Relaxed point defects in CdZnSi2P4 (I-4)

Each is one defect in a periodic cell, named by the atoms that it adds and removes. Nearby atoms may have rearranged, and its site needn't be the most stable one. Unless it was free, the lattice is the bulk crystal's, which may come from another functional.

Ag in place of one Cd atom (AgCd11P48Si24Zn12, atomic moments summing to 0.6 μB), relaxed in r2SCAN:
96
Lattice="-8.29 -8.29 -5.2562 8.29 -8.29 -5.2562 5.5266 -5.5266 10.5125" pbc="T T T"
P 1.553 -15.153 -9.226
Zn 0.01 -13.845 -7.927
P 1.321 -17.782 -6.641
P -4.202 -12.259 -6.624
P 1.318 -12.269 -6.645
Si 0.006 -16.579 -5.267
Cd 2.763 -13.818 -5.262
Si 0.001 -11.062 -5.265
Si 5.517 -11.064 -5.263
Cd -2.758 -8.292 -5.256
Cd 2.763 -8.295 -5.257
Ag 8.291 -8.291 -5.252
Si -5.511 -11.064 -5.243
P 6.745 -9.719 -3.968
P 4.317 -17.91 -3.876
P 1.203 -15.261 -3.888
P -1.205 -12.376 -3.891
P 4.318 -12.371 -3.88
P -4.308 -9.746 -3.881
P 1.202 -9.745 -3.888
P -1.199 -6.844 -3.884
P 4.313 -6.838 -3.884
Zn 8.29 -11.025 -2.668
Si -5.534 -8.289 -2.662
Si 5.542 -8.295 -2.664
Zn 2.77 -16.57 -2.632
Si 0 -13.815 -2.627
Si 5.524 -13.813 -2.621
Zn -2.753 -11.057 -2.62
Zn 2.76 -11.054 -2.624
Si 0.002 -8.294 -2.627
Zn -2.76 -5.53 -2.626
Zn 2.761 -5.526 -2.618
P -1.44 -15.017 -1.361
P 4.08 -15.017 -1.358
P 1.442 -12.613 -1.365
P 6.985 -12.601 -1.384
P -1.44 -9.497 -1.362
P 4.098 -9.497 -1.385
P -4.089 -7.092 -1.382
P 1.449 -7.094 -1.369
P 6.979 -7.093 -1.391
P -1.447 -3.977 -1.364
P 4.106 -20.555 -1.281
Si 2.754 -19.331 0.013
Cd 5.53 -16.581 0.004
Si -2.761 -13.816 0.016
Si 2.755 -13.814 0.013
Si 8.304 -13.808 0.001
Cd -0.004 -11.061 0.016
Cd 5.531 -11.057 -0.005
Si -2.772 -8.299 0.002
Si 2.779 -8.293 -0.008
Cd 0.004 -5.533 0.005
Cd 5.536 -5.541 -0.012
P 3.964 -18.019 1.377
P 1.545 -15.13 1.388
P 7.091 -15.124 1.367
P -1.565 -12.497 1.392
P 3.97 -12.498 1.372
P 9.513 -12.498 1.387
P 1.574 -9.608 1.365
P 7.093 -9.607 1.363
P -1.571 -6.972 1.371
P 3.977 -6.977 1.368
P 1.569 -4.09 1.377
Si 2.764 -16.575 2.635
Si 8.293 -16.577 2.622
Zn 5.536 -13.804 2.631
Si 2.776 -11.048 2.631
Si 8.298 -11.047 2.631
Zn 0.012 -8.279 2.612
Zn 5.54 -8.285 2.628
Si 2.776 -5.532 2.633
Zn -0.028 -13.821 2.668
Zn 11.088 -13.806 2.67
Si -2.766 -11.057 2.666
P 4.217 -15.375 3.882
P 9.735 -15.378 3.881
P 1.331 -12.254 3.882
P 6.853 -12.244 3.895
P -1.302 -9.835 3.879
P 4.221 -9.844 3.889
P 9.741 -9.84 3.882
P 1.328 -6.732 3.891
P 4.216 -4.327 3.892
Si 0.014 -11.044 5.243
Cd 2.76 -2.761 5.246
Si 5.533 -11.042 5.269
Cd 2.778 -8.289 5.269
Cd 8.289 -8.294 5.263
P 1.207 -9.739 6.631
P 4.329 -6.843 6.648
P 6.732 -9.724 6.652
Si 5.532 -8.276 7.928
P 6.958 -7.071 9.23

Li in place of one Cd atom (Cd5LiP24Si12Zn6, charge +1), relaxed in r2SCAN:
48
Lattice="2.7633 -8.29 -5.2562 2.7633 8.29 -5.2562 8.29 -2.7633 5.2562" pbc="T T T"
Zn 5.55 2.732 -7.886
Zn 5.847 -2.804 -7.773
P 4.302 -4.224 -6.621
P 6.856 -1.097 -6.647
P 4.143 1.235 -6.632
P 12.132 -1.938 -5.936
Si 5.454 -0.001 -5.274
Si 5.574 -5.54 -5.241
Cd 8.248 -2.708 -5.249
Si 10.96 -0.205 -5.1
P 12.06 -3.602 -4.373
P 4.315 4.19 -3.977
P 4.348 -6.842 -3.905
P 6.782 -4.223 -3.874
P 4.327 -1.376 -3.893
P 6.67 1.341 -3.944
P 9.566 -1.201 -3.712
Si 5.582 -8.248 -2.668
Si 5.437 2.72 -2.693
Zn 8.324 -5.547 -2.595
Si 5.539 -2.81 -2.614
Si 10.901 -2.623 -2.646
Zn 2.805 -0.097 -2.569
Zn 8.244 5.465 -2.578
Zn 8.09 0.125 -2.523
P 6.79 3.98 -1.467
P 7.134 -7.215 -1.384
P 4.144 -4.055 -1.359
P 9.626 -3.983 -1.375
P 1.47 -1.608 -1.353
P 4.066 1.517 -1.375
P 9.55 1.641 -1.401
P 6.91 -1.558 -1.324
Si 8.241 2.948 -0.163
Cd 10.969 0.046 -0.058
Cd 5.649 -5.62 -0.024
Cd 10.992 -5.563 0.043
Si 2.834 -2.79 -0.046
Si 8.25 -2.788 -0.045
Li 0.413 -0.091 0.064
Cd 5.549 0.05 0.07
P 7.224 1.564 1.319
P 9.474 -7.071 1.375
P 7.117 -4.088 1.388
P 9.512 -1.552 1.397
P 4.008 -1.46 1.395
Si 8.755 0.274 2.267
Si 8.34 -5.551 2.613

Li in place of one Cd atom (Cd11LiP48Si24Zn12, charge -1), relaxed in r2SCAN:
96
Lattice="-8.29 -8.29 -5.2562 8.29 -8.29 -5.2562 5.5266 -5.5266 10.5125" pbc="T T T"
P 1.518 -15.203 -9.223
Zn 0.027 -13.86 -7.933
P 1.324 -17.783 -6.632
P 1.313 -12.267 -6.643
P -4.208 -12.249 -6.623
Si 0.002 -16.578 -5.27
Cd 2.768 -13.815 -5.267
Si 0.001 -11.06 -5.267
Cd -2.777 -8.295 -5.26
Si 5.546 -11.032 -5.24
P 6.773 -9.669 -3.966
P 4.326 -17.901 -3.882
P 1.202 -15.261 -3.891
P -1.206 -12.37 -3.889
P 4.326 -12.37 -3.891
P -4.335 -9.74 -3.885
P 1.201 -9.738 -3.892
P -1.208 -6.845 -3.89
P 4.33 -6.839 -3.888
Zn 8.265 -11.009 -2.672
Si -5.546 -8.266 -2.657
Si 5.549 -8.31 -2.664
Zn 2.762 -16.582 -2.63
Si 0.001 -13.814 -2.631
Si 5.526 -13.811 -2.627
Zn 2.767 -11.053 -2.631
Zn -2.772 -11.049 -2.633
Si -0.001 -8.289 -2.63
Zn -2.766 -5.517 -2.624
Zn 2.773 -5.523 -2.633
P -1.44 -15.017 -1.366
P 4.081 -15.019 -1.365
P 1.447 -12.613 -1.371
P 6.984 -12.603 -1.386
P -1.444 -9.494 -1.37
P 4.089 -9.491 -1.38
P -4.082 -7.088 -1.381
P 1.447 -7.084 -1.376
P 6.971 -7.089 -1.383
P -1.448 -3.958 -1.373
P 4.152 -20.589 -1.292
Si 2.784 -19.361 -0.021
Cd 5.53 -16.592 -0.001
Si 2.757 -13.819 0.008
Si 8.294 -13.807 0
Cd -0.007 -11.059 0.008
Cd 5.529 -11.054 -0.011
Cd -5.527 -11.049 -0.002
Si -2.769 -8.289 -0.001
Si 2.77 -8.289 -0.009
Cd -0.002 -5.516 -0.004
Cd 5.529 -5.533 -0.015
Si 2.741 -2.744 -0.02
Li -0.001 0 -0.001
P 3.966 -18.035 1.368
P 1.546 -15.124 1.387
P 7.09 -15.132 1.368
P -1.567 -12.494 1.378
P 3.963 -12.494 1.37
P 9.505 -12.503 1.381
P 1.565 -9.603 1.366
P 7.09 -9.605 1.365
P -1.562 -6.971 1.369
P 3.967 -6.971 1.369
P 1.559 -4.072 1.37
Si 2.761 -16.586 2.618
Si 8.297 -16.578 2.634
Zn 5.527 -13.814 2.628
Si 2.758 -11.052 2.635
Si 8.297 -11.049 2.626
Zn -0.002 -8.29 2.633
Zn 5.53 -8.287 2.629
Si 2.763 -5.517 2.623
Zn -0.049 -13.839 2.675
Zn 11.098 -13.788 2.667
Si -2.786 -11.069 2.66
P 4.207 -15.38 3.879
P 9.748 -15.376 3.88
P 1.31 -12.255 3.884
P 6.848 -12.253 3.887
P -1.31 -9.855 3.881
P 4.212 -9.848 3.884
P 9.736 -9.849 3.888
P 1.323 -6.725 3.885
P 4.214 -4.327 3.887
Cd 8.304 -13.819 5.252
Si -0.018 -11.073 5.274
Si 5.529 -11.049 5.262
Cd 2.764 -8.289 5.265
Cd 8.291 -8.295 5.264
Si 5.528 -5.528 5.267
P 1.196 -9.737 6.623
P 6.726 -9.732 6.636
P 4.326 -6.849 6.63
Si 5.549 -8.269 7.915
P 6.902 -7.043 9.219

Ga in place of one Si atom (Cd6GaP24Si11Zn6, charge +1), relaxed in r2SCAN:
48
Lattice="2.7633 -8.29 -5.2562 2.7633 8.29 -5.2562 8.29 -2.7633 5.2562" pbc="T T T"
Zn 5.537 -2.827 -8.036
P 6.916 -1.334 -6.852
P 4.094 1.299 -6.816
P 4.248 -4.265 -6.604
Ga 5.487 -0.054 -5.69
Cd 2.764 -8.287 -5.255
Cd 8.279 -2.792 -5.347
Si 5.537 5.49 -5.253
Si 5.508 -5.458 -5.176
P 9.787 -1.317 -3.983
P 4.34 4.097 -3.963
P 4.317 -6.836 -3.889
P 12.226 -4.216 -3.936
P 6.751 -4.134 -3.848
P 4.724 -0.846 -3.579
P 6.312 0.81 -3.621
Si 5.548 -8.327 -2.715
Zn 2.75 -5.499 -2.706
Si 11.008 -2.731 -2.735
Zn 8.292 -5.495 -2.607
Zn 8.33 -0.065 -2.601
Si 5.437 2.684 -2.583
Si 11.046 2.742 -2.61
Zn 8.273 5.528 -2.61
Si 5.631 -2.698 -2.525
Zn 2.738 0.048 -2.485
P 9.606 -9.482 -1.364
P 6.955 -7.113 -1.404
P 4.076 -3.95 -1.413
P 9.621 -3.903 -1.362
P 9.59 1.53 -1.387
P 6.951 3.897 -1.432
P 1.446 -1.592 -1.349
P 7.059 -1.557 -1.241
P 4.033 1.593 -1.231
Cd 5.621 -5.465 -0.119
Cd 11.011 -5.499 -0.091
Si 8.28 -8.28 -0.022
Cd 11 -0.062 -0.024
Cd 5.56 0.019 0.045
Si 8.267 2.745 -0.033
Si 8.334 -2.774 0.099
P 9.491 -6.926 1.336
P 4.009 -1.474 1.33
P 7.076 -4.094 1.421
P 7.093 1.469 1.403
P 9.521 -1.443 1.462
Si 8.295 0.029 2.67

Ga in place of one Si atom (Cd6GaP24Si11Zn6, charge +3), relaxed in r2SCAN:
48
Lattice="2.7633 -8.29 -5.2562 2.7633 8.29 -5.2562 8.29 -2.7633 5.2562" pbc="T T T"
Si 8.255 -0.008 -7.892
Zn 5.235 -2.565 -7.578
P 4.106 1.242 -6.739
P 4.228 -4.374 -6.611
P 6.811 -1.146 -6.576
Si 5.402 0.117 -5.334
Cd 2.782 -2.724 -5.25
Cd 8.245 -2.736 -5.242
Si 5.477 -5.554 -5.136
P 6.282 1.894 -4.236
P 4.807 3.573 -4.244
P 9.842 -1.292 -3.952
P 6.76 -4.212 -3.886
P 12.277 -4.173 -3.887
P 4.362 -1.236 -3.889
P 4.24 -6.843 -3.823
Si 11.001 -2.758 -2.685
Si 5.591 -2.71 -2.699
Zn 2.743 -5.479 -2.617
Zn 8.318 -5.535 -2.619
Zn 2.722 -0.096 -2.584
Zn 8.569 -0.15 -2.402
Ga 5.554 2.665 -2.135
P 4.202 -3.951 -1.471
P 9.63 -9.498 -1.374
P 6.994 -7.112 -1.415
P 9.607 -3.962 -1.387
P 6.983 -1.51 -1.355
P 9.606 1.616 -1.369
P 1.449 -1.655 -1.323
P 3.909 1.426 -1.201
P 7.063 4.088 -1.24
Cd 5.642 -5.515 -0.06
Si 2.88 -2.868 -0.065
Si 8.328 -8.271 -0.016
Si 8.3 -2.768 -0.004
Cd 0.041 -0.019 -0.019
Cd 10.949 -0.01 0.004
Si 8.318 2.777 0.043
Cd 5.505 -0.089 0.12
P 9.519 -6.943 1.353
P 7.105 -4.073 1.375
P 3.911 -1.537 1.434
P 9.511 -1.484 1.409
P 7.089 1.451 1.361
Si 8.305 -5.536 2.608
Zn 5.59 -2.776 2.644
Si 8.293 -0.023 2.622

Ga in place of one Si atom (Cd6GaP24Si11Zn6, charge +2, atomic moments summing to 0.5 μB), relaxed in r2SCAN:
48
Lattice="2.7633 -8.29 -5.2562 2.7633 8.29 -5.2562 8.29 -2.7633 5.2562" pbc="T T T"
Si 8.26 -0.013 -7.89
Zn 5.242 -2.564 -7.571
P 4.091 1.238 -6.732
P 4.224 -4.379 -6.605
P 6.821 -1.148 -6.57
Si 5.403 0.12 -5.341
Cd 2.789 -2.726 -5.242
Cd 8.252 -2.736 -5.241
Si 5.479 -5.56 -5.148
P 6.279 1.897 -4.235
P 4.802 3.597 -4.24
P 6.758 -4.216 -3.892
P 12.274 -4.185 -3.875
P 9.849 -1.305 -3.943
P 4.364 -1.237 -3.892
P 4.254 -6.855 -3.823
Si 11.002 -2.769 -2.685
Si 5.591 -2.713 -2.706
Zn 2.74 -5.495 -2.625
Zn 8.3 -5.532 -2.62
Zn 2.736 -0.067 -2.592
Zn 8.578 -0.153 -2.398
Ga 5.543 2.696 -2.152
P 4.197 -3.949 -1.484
P 9.636 -9.504 -1.363
P 6.991 -7.121 -1.404
P 9.606 -3.969 -1.383
P 6.981 -1.513 -1.363
P 9.604 1.625 -1.372
P 1.456 -1.641 -1.337
P 3.931 1.426 -1.194
P 7.072 4.079 -1.233
Cd 5.634 -5.509 -0.068
Si 2.875 -2.865 -0.078
Si 8.322 -8.279 -0.019
Si 8.302 -2.764 -0.005
Cd 0.041 -0.027 -0.01
Cd 10.952 -0.004 -0.006
Cd 5.508 -0.091 0.123
Si 8.309 2.777 0.052
P 9.512 -6.949 1.353
P 7.097 -4.068 1.37
P 3.908 -1.544 1.434
P 9.508 -1.473 1.406
P 7.087 1.443 1.373
Si 8.308 -5.526 2.603
Si 8.29 -0.019 2.628
Zn 5.579 -2.771 2.652

Ga in place of one Si atom (Cd12GaP48Si23Zn12, charge -1), relaxed in r2SCAN:
96
Lattice="-8.29 -8.29 -5.2562 8.29 -8.29 -5.2562 5.5266 -5.5266 10.5125" pbc="T T T"
P 1.569 -15.145 -9.144
Zn -0.032 -13.827 -7.91
P 1.353 -17.817 -6.68
P -4.215 -12.268 -6.639
P 1.307 -12.276 -6.637
Si -0.006 -11.079 -5.255
Si 5.525 -11.052 -5.251
Cd 2.745 -8.327 -5.254
Cd 2.746 -13.825 -5.239
Cd 8.283 -8.291 -5.248
P 4.307 -17.895 -3.873
P -1.205 -12.392 -3.882
P 4.323 -12.37 -3.887
P 1.191 -9.764 -3.874
P -4.297 -9.747 -3.92
P 6.717 -9.732 -3.887
P -1.213 -6.859 -3.87
P 4.29 -6.856 -3.917
P 1.232 -15.228 -3.823
Zn 8.32 -11.044 -2.656
Zn 2.757 -16.555 -2.602
Si 0.032 -13.809 -2.607
Si 5.528 -13.807 -2.621
Zn -2.765 -11.072 -2.633
Zn 2.772 -11.056 -2.61
Si -5.518 -8.332 -2.644
Si -0.006 -8.311 -2.619
Si 5.517 -8.259 -2.637
Zn -2.784 -5.542 -2.616
Zn 2.753 -5.537 -2.639
P 4.073 -20.552 -1.367
P -1.44 -15.016 -1.363
P 6.983 -12.599 -1.387
P -1.457 -9.506 -1.359
P 4.093 -9.494 -1.369
P -4.099 -7.099 -1.369
P 1.445 -7.103 -1.374
P 6.936 -7.057 -1.428
P -1.457 -3.973 -1.37
P 4.097 -15.006 -1.346
P 1.443 -12.587 -1.331
Cd 5.536 -16.581 0.001
Si 2.76 -13.811 0.014
Si 8.285 -13.805 -0.001
Cd 5.535 -11.059 0.015
Cd -0.009 -11.045 0.03
Cd 11.042 -11.048 -0.012
Si -2.781 -8.295 0.004
Si 2.773 -8.296 0.002
Ga 8.286 -8.291 0.005
Cd -0.009 -5.545 -0.013
Cd 5.524 -5.547 -0.015
Si 2.77 -2.774 -0.013
P 3.948 -18.018 1.342
P 1.568 -4.107 1.342
P 1.55 -15.14 1.37
P 7.087 -15.132 1.371
P -1.578 -12.502 1.379
P 3.961 -12.504 1.382
P 9.478 -12.492 1.376
P 1.563 -9.598 1.382
P 7.045 -9.647 1.428
P -1.572 -6.976 1.372
P 3.974 -6.987 1.383
Si 2.758 -16.587 2.622
Si 8.277 -16.587 2.634
Zn -0.015 -13.823 2.627
Zn 5.517 -13.824 2.632
Zn 11.033 -13.814 2.624
Si -2.778 -11.051 2.634
Si 2.761 -11.054 2.635
Si 8.242 -11.066 2.644
Zn -0.008 -8.286 2.632
Si 2.767 -5.536 2.625
Zn 5.529 -8.321 2.656
P 4.214 -15.397 3.877
P 9.731 -15.39 3.882
P 1.313 -12.264 3.881
P 6.828 -12.29 3.918
P -1.317 -9.858 3.886
P 4.184 -9.86 3.918
P 9.723 -9.863 3.876
P 1.312 -6.727 3.891
P 4.205 -4.333 3.89
Cd 2.778 -13.823 5.232
Si 11.029 -11.057 5.248
Cd 8.285 -8.304 5.248
Si -0.003 -11.066 5.258
Si 5.511 -11.071 5.268
Cd 2.746 -8.287 5.272
Si 5.525 -5.534 5.255
P 1.191 -9.742 6.633
P 6.716 -9.743 6.628
P 4.318 -6.842 6.634
Si 5.517 -8.296 7.887
P 6.962 -7.094 9.144

Ga in place of one Si atom (Cd12GaP48Si23Zn12, atomic moments summing to 0.5 μB), relaxed in r2SCAN:
96
Lattice="-8.29 -8.29 -5.2562 8.29 -8.29 -5.2562 5.5266 -5.5266 10.5125" pbc="T T T"
P 1.566 -15.148 -9.155
Zn -0.011 -13.824 -7.916
P 1.344 -17.812 -6.682
P -4.214 -12.275 -6.634
P 1.307 -12.268 -6.639
Si 5.526 -11.055 -5.267
Ga 0.015 -16.59 -5.236
Cd 2.742 -13.821 -5.25
Si -0.006 -11.079 -5.247
Cd 2.744 -8.333 -5.244
P 4.3 -17.896 -3.888
P -1.208 -12.396 -3.879
P 4.318 -12.363 -3.896
P -4.3 -9.752 -3.917
P 1.193 -9.767 -3.868
P 6.722 -9.743 -3.891
P -1.214 -6.864 -3.869
P 4.295 -6.856 -3.907
P 1.24 -15.21 -3.811
Zn 8.32 -11.065 -2.661
Zn 2.763 -16.574 -2.604
Si 0.024 -13.804 -2.591
Si 5.523 -13.808 -2.636
Zn -2.765 -11.073 -2.63
Zn 2.769 -11.061 -2.609
Si -5.516 -8.328 -2.65
Si -0.008 -8.313 -2.617
Si 5.528 -8.273 -2.636
Zn -2.786 -5.543 -2.626
Zn 2.752 -5.543 -2.629
P 4.065 -20.557 -1.368
P -1.442 -15.02 -1.357
P 4.09 -15.006 -1.351
P 6.972 -12.596 -1.385
P -1.458 -9.508 -1.358
P 4.097 -9.499 -1.367
P -4.105 -7.092 -1.371
P 1.445 -7.109 -1.372
P 6.946 -7.044 -1.433
P -1.459 -3.98 -1.377
P 1.442 -12.583 -1.321
Cd 5.535 -16.584 -0.003
Si 2.757 -13.814 0.021
Si 8.283 -13.812 -0.013
Cd 5.53 -11.06 0.02
Cd -0.012 -11.04 0.038
Si -2.783 -8.292 -0.004
Si 2.774 -8.299 0.004
Cd 5.525 -5.552 -0.007
Cd -0.011 -5.548 -0.019
Si 2.769 -2.777 -0.011
Cd -0.004 -0.009 -0.002
P 3.951 -18.015 1.344
P 1.568 -4.113 1.34
P 1.549 -15.144 1.378
P 7.082 -15.126 1.367
P -1.58 -12.504 1.378
P 3.967 -12.507 1.39
P 9.468 -12.495 1.371
P 1.568 -9.601 1.386
P 7.047 -9.637 1.435
P -1.573 -6.976 1.367
P 3.976 -6.989 1.385
Si 2.759 -16.59 2.633
Si 8.278 -16.585 2.624
Zn -0.018 -13.822 2.631
Zn 5.519 -13.828 2.641
Zn 11.035 -13.816 2.616
Si -2.782 -11.059 2.631
Si 2.761 -11.056 2.641
Si 8.238 -11.076 2.648
Zn -0.009 -8.287 2.626
Si 2.766 -5.539 2.625
Zn 5.524 -8.318 2.664
P 4.216 -15.398 3.884
P 9.727 -15.382 3.878
P 1.311 -12.267 3.882
P 6.83 -12.296 3.928
P -1.323 -9.854 3.88
P 4.188 -9.862 3.921
P 9.717 -9.86 3.878
P 1.312 -6.734 3.885
P 4.207 -4.336 3.885
Cd 2.776 -13.824 5.235
Cd 2.748 -2.779 5.241
Si -0.004 -11.064 5.25
Si 5.511 -11.075 5.275
Si 11.034 -11.064 5.251
Cd 2.747 -8.288 5.27
Cd 8.281 -8.303 5.257
Si 5.52 -5.535 5.259
P 1.189 -9.742 6.626
P 6.72 -9.749 6.634
P 4.316 -6.846 6.633
Si 5.515 -8.301 7.886
P 6.964 -7.102 9.141

Ge in place of one P atom (Cd6GeP23Si12Zn6, charge +1), relaxed in r2SCAN:
48
Lattice="2.7633 -8.29 -5.2562 2.7633 8.29 -5.2562 8.29 -2.7633 5.2562" pbc="T T T"
Zn 5.475 -2.821 -7.998
P 6.848 -1.298 -6.806
P 4.131 1.208 -6.768
P 4.207 -4.26 -6.577
Si 5.547 0.004 -5.614
Cd 8.258 -2.752 -5.291
Si 5.526 5.52 -5.261
Si 5.501 -5.481 -5.205
Cd 2.835 -2.629 -5.185
P 4.306 -6.84 -3.891
P 6.754 -4.185 -3.853
P 12.233 -4.231 -3.946
P 9.838 -1.333 -3.941
P 4.296 4.187 -3.946
P 4.607 -1.005 -3.749
Ge 6.469 0.914 -3.685
Si 5.53 -8.317 -2.701
Zn 2.742 -5.515 -2.687
Si 11.009 -2.796 -2.719
Zn 8.293 -5.53 -2.593
Si 5.601 -2.737 -2.588
Zn 8.387 -0.101 -2.58
Zn 2.732 0.058 -2.554
Si 11.049 2.741 -2.61
Si 5.423 2.782 -2.598
Zn 8.269 5.53 -2.6
P 9.611 -9.485 -1.37
P 6.952 -7.14 -1.378
P 4.064 -3.96 -1.4
P 1.455 -1.571 -1.377
P 9.604 1.536 -1.372
P 6.939 3.954 -1.392
P 9.621 -3.955 -1.34
P 7.023 -1.571 -1.288
P 4.033 1.599 -1.289
Cd 5.661 -5.437 -0.13
Si 8.306 -8.291 -0.005
Cd 11.045 -0.051 -0.015
Cd 5.538 0.02 0.01
Si 8.254 2.744 -0.034
Si 8.312 -2.774 0.07
P 9.507 -6.925 1.347
P 3.995 -1.462 1.342
P 7.083 -4.084 1.431
P 9.5 -1.422 1.422
P 7.074 1.457 1.386
Si 8.286 0.039 2.665
Cd 8.291 -2.768 5.246

Ge in place of one P atom (Cd6GeP23Si12Zn6, charge +3), loosely relaxed in r2SCAN:
48
Lattice="2.7633 -8.29 -5.2562 2.7633 8.29 -5.2562 8.29 -2.7633 5.2562" pbc="T T T"
Zn 5.462 -2.856 -7.956
P 6.872 -1.332 -6.808
P 4.144 1.217 -6.746
P 4.21 -4.282 -6.554
Si 5.545 -0.049 -5.597
Cd 8.244 -2.748 -5.255
Cd 2.766 8.277 -5.258
Si 5.484 -5.493 -5.157
Cd 2.813 -2.636 -5.183
P 4.32 4.142 -3.961
P 4.286 -6.856 -3.869
P 12.267 -4.231 -3.904
P 9.865 -1.348 -3.948
P 6.757 -4.2 -3.843
P 4.558 -1.034 -3.775
Ge 6.453 0.931 -3.665
Si 5.533 -8.317 -2.693
Zn 2.743 -5.515 -2.666
Si 11.026 -2.807 -2.685
Zn 8.279 -5.534 -2.567
Si 5.588 -2.731 -2.607
Zn 2.734 0.066 -2.553
Si 11.061 2.761 -2.602
Zn 8.478 -0.122 -2.54
Si 5.424 2.854 -2.467
P 6.95 -7.153 -1.366
P 4.062 -3.949 -1.41
P 1.464 -1.558 -1.373
P 9.568 1.577 -1.374
P 7.009 3.97 -1.356
P 9.616 -9.494 -1.349
P 9.61 -3.955 -1.343
P 7.006 -1.527 -1.324
P 4.026 1.606 -1.277
Cd 5.673 -5.423 -0.151
Si 8.318 -8.285 0.003
Si 2.777 -2.76 0.011
Cd 11.014 -0.078 -0.011
Cd 5.533 0.016 0.029
Si 8.318 -2.752 0.069
Si 8.258 2.747 0.06
P 9.511 -6.925 1.362
P 7.07 -4.066 1.415
P 4.006 -1.464 1.357
P 9.488 -1.413 1.435
P 7.054 1.448 1.422
Zn 5.531 -2.727 2.656
Si 8.273 0.034 2.696

Ge in place of one P atom (Cd6GeP23Si12Zn6, charge +2, atomic moments summing to 0.5 μB), relaxed in r2SCAN:
48
Lattice="2.7633 -8.29 -5.2562 2.7633 8.29 -5.2562 8.29 -2.7633 5.2562" pbc="T T T"
Zn 5.454 -2.845 -7.987
P 6.857 -1.327 -6.821
P 4.132 1.211 -6.766
P 4.199 -4.273 -6.573
Si 5.537 -0.037 -5.625
Cd 8.244 -2.753 -5.279
Si 5.489 -5.487 -5.195
Cd 2.807 -2.646 -5.2
P 4.308 4.159 -3.958
P 4.303 -6.85 -3.887
P 6.749 -4.197 -3.855
P 12.241 -4.235 -3.937
P 9.846 -1.344 -3.949
P 4.6 -1.007 -3.758
Ge 6.444 0.904 -3.682
Si 5.53 -8.321 -2.701
Zn 2.745 -5.521 -2.685
Si 11.013 -2.807 -2.708
Zn 8.277 -5.532 -2.581
Si 5.593 -2.741 -2.599
Zn 2.727 0.055 -2.558
Si 11.054 2.75 -2.618
Zn 8.279 5.544 -2.606
Zn 8.435 -0.125 -2.542
Si 5.419 2.813 -2.528
P 9.61 -9.494 -1.363
P 6.944 -7.145 -1.375
P 4.06 -3.96 -1.411
P 1.453 -1.571 -1.377
P 9.584 1.556 -1.381
P 6.971 3.958 -1.378
P 9.611 -3.956 -1.344
P 7.008 -1.558 -1.301
P 4.025 1.592 -1.283
Cd 5.652 -5.439 -0.139
Si 8.305 -8.291 -0.01
Si 2.769 -2.769 -0.005
Cd 11.024 -0.072 -0.016
Cd 5.529 0.014 0.018
Si 8.247 2.736 0.009
Si 8.311 -2.768 0.067
P 3.994 -1.469 1.347
P 9.503 -6.936 1.352
P 7.069 -4.079 1.418
P 9.49 -1.425 1.428
P 7.055 1.449 1.404
Si 8.273 0.032 2.673
Cd 8.291 -2.773 5.247

Ge in place of one P atom (Cd12GeP47Si24Zn12, charge -1), relaxed in r2SCAN:
96
Lattice="-8.29 -8.29 -5.2562 8.29 -8.29 -5.2562 5.5266 -5.5266 10.5125" pbc="T T T"
P 1.564 -15.124 -9.134
Zn -0.006 -13.824 -7.861
P 1.306 -17.808 -6.667
P -4.194 -12.261 -6.622
P 1.322 -12.24 -6.639
Cd 2.753 -19.311 -5.254
Cd -2.725 -13.823 -5.252
Cd 2.773 -13.799 -5.269
Si -5.52 -11.058 -5.261
Si -0.006 -11.06 -5.252
Cd -2.756 -8.298 -5.261
Cd 2.749 -8.297 -5.257
Si 5.532 -11.047 -5.248
P 4.344 -17.906 -3.874
Ge 1.286 -15.274 -3.875
P 4.334 -12.358 -3.888
P -1.22 -12.343 -3.866
P -4.33 -9.729 -3.892
P 1.199 -9.744 -3.88
P 6.731 -9.722 -3.897
P 4.308 -6.856 -3.888
P -1.193 -6.845 -3.892
Zn 8.295 -11.056 -2.665
Zn 2.801 -16.603 -2.603
Si 0.002 -13.795 -2.611
Si 5.525 -13.804 -2.617
Zn 2.756 -11.068 -2.615
Zn -2.769 -11.032 -2.632
Si -5.529 -8.29 -2.622
Si 0.003 -8.294 -2.624
Si 5.511 -8.292 -2.631
Zn -2.754 -5.52 -2.642
Zn 2.768 -5.517 -2.634
P 4.084 -20.543 -1.364
P 6.984 -12.595 -1.386
P -1.441 -9.492 -1.356
P 4.08 -9.505 -1.364
P -4.06 -7.084 -1.396
P 1.453 -7.087 -1.376
P 6.958 -7.115 -1.388
P -1.442 -3.964 -1.366
P -1.459 -14.988 -1.349
P 4.105 -15.008 -1.342
P 1.434 -12.582 -1.332
Cd 0.001 -16.567 -0.034
Cd 5.53 -16.58 0.022
Si 2.758 -13.808 -0.001
Si 8.295 -13.793 -0.004
Cd 5.519 -11.075 0.011
Cd -0.001 -11.04 0.033
Si -2.767 -8.283 0.001
Si 2.771 -8.287 0.004
Si 8.291 -8.308 -0.025
Cd -0.007 -5.542 -0.004
P 3.962 -18.035 1.379
P 1.562 -15.14 1.364
P 7.1 -15.113 1.365
P -1.558 -12.512 1.388
P 3.951 -12.502 1.383
P 9.497 -12.488 1.376
P 1.566 -9.586 1.392
P 7.075 -9.628 1.354
P -1.568 -6.969 1.381
P 3.978 -6.97 1.37
P 1.567 -4.097 1.35
Si 2.768 -16.576 2.627
Si 8.283 -16.56 2.63
Zn 0.017 -13.82 2.628
Zn 5.532 -13.803 2.623
Zn 11.046 -13.809 2.642
Si -2.752 -11.056 2.632
Si 2.77 -11.04 2.639
Si 8.291 -11.038 2.628
Zn -0.001 -8.274 2.642
Zn 5.559 -8.276 2.625
Si 2.776 -5.52 2.627
P 4.221 -15.374 3.876
P 9.735 -15.376 3.894
P 6.852 -12.251 3.887
P 1.324 -12.249 3.894
P 9.75 -9.861 3.898
P -1.313 -9.847 3.893
P 4.222 -9.836 3.888
P 1.327 -6.714 3.891
P 4.204 -4.307 3.894
Cd -2.753 -13.806 5.26
Si 11.042 -11.065 5.269
Si 0.004 -11.046 5.265
Si 5.535 -11.05 5.255
Cd 2.766 -8.285 5.258
Si 5.511 -5.525 5.272
P 1.201 -9.724 6.632
P 6.734 -9.724 6.621
P 4.311 -6.837 6.647
Si 5.528 -8.286 7.888
P 6.977 -7.086 9.143
